Relaxed structures: In0.25Ga0.75As/In0.125Ga0.875As0.75Sb0.25 on GaAs(001)

Each layer is strained to the substrate's lattice, and an alloy is one quasirandom cell.

A superlattice of the two layers (As43Ga37In11Sb5), relaxed in r2SCAN:
96
Lattice="7.9917 0 0 0 7.9917 0 0 0 35.5016" pbc="T T T"
Ga 4.076 0.069 0.738
Ga 7.932 4.006 0.735
In 7.934 7.962 0.67
Ga 4.055 3.932 0.751
As 1.991 3.977 2.04
As 2.086 0.02 2.093
As 5.93 0.009 2.323
As 5.996 3.991 2.261
In 1.99 2.013 3.711
Ga 5.995 2.011 3.738
In 2.021 5.98 3.672
Ga 5.973 5.984 3.696
As 4.078 2.006 5.241
As 4.095 5.985 5.215
As 7.897 5.994 5.183
As 7.904 1.998 5.254
Ga 4.042 4.009 6.622
Ga 7.943 4.021 6.631
Ga 4.043 7.977 6.624
Ga 7.945 7.966 6.631
As 2.011 4.083 7.962
As 2.004 7.901 7.976
As 5.976 3.999 8.09
As 5.989 7.99 8.104
In 2.027 2.004 9.504
Ga 5.974 2.007 9.503
Ga 2.027 5.982 9.488
Ga 5.979 5.986 9.5
As 7.987 5.925 10.863
As 7.889 2.071 10.954
As 4.018 5.999 10.963
As 4.108 1.988 11.056
Ga 4.047 4.016 12.419
Ga 7.935 4.02 12.371
Ga 4.059 7.967 12.448
In 7.939 7.97 12.452
As 1.973 4.005 13.695
As 6.015 4.017 13.906
As 2.101 7.986 13.854
As 5.903 7.979 14.058
Ga 5.987 2.047 15.4
In 1.999 2.055 15.386
In 1.982 5.94 15.408
Ga 5.998 5.95 15.413
As 7.898 2.008 16.922
As 4.084 2.124 16.904
As 4.094 5.866 16.887
As 7.881 5.986 16.952
Ga 7.927 0.014 18.344
Ga 4.054 4.01 18.423
Ga 7.929 3.984 18.37
In 4.023 7.978 18.354
As 1.978 4.06 19.727
As 1.88 7.93 19.793
As 6.078 0.029 19.914
As 6.011 3.974 19.901
Ga 1.891 5.978 21.227
In 2.005 2.019 21.335
Ga 6.079 6.009 21.262
Ga 6.004 1.986 21.363
As 7.906 1.989 22.846
Sb 3.986 6.01 22.776
As 7.981 6.005 22.752
As 4.095 1.976 22.889
Ga 7.909 4.016 24.155
Ga 7.981 7.979 24.237
Ga 4.108 3.933 24.318
Ga 4.003 0.056 24.391
As 1.936 0.016 25.738
As 6.053 0.001 25.742
Sb 1.943 3.989 25.732
As 6.078 3.997 25.735
Ga 6.105 5.993 27.145
Ga 6.11 2 27.166
Ga 1.879 6.088 27.239
Ga 1.864 1.914 27.255
Sb 4.007 2.024 28.677
Sb 4.024 5.97 28.651
As 7.953 6.018 28.742
As 7.961 1.972 28.759
Ga 7.943 0.001 30.217
Ga 7.981 3.992 30.159
Ga 4.003 4.013 30.3
In 4.029 7.975 30.465
As 1.964 4.054 31.621
As 6.024 3.977 31.674
As 1.825 7.916 31.778
As 6.159 0.021 31.882
Ga 6.101 5.933 33.14
Ga 6.029 2.061 33.23
Ga 1.886 5.935 33.167
In 1.99 2.039 33.268
As 7.969 5.857 34.661
Sb 4.017 5.989 34.669
As 4.123 2.007 34.767
As 7.883 2.116 34.756
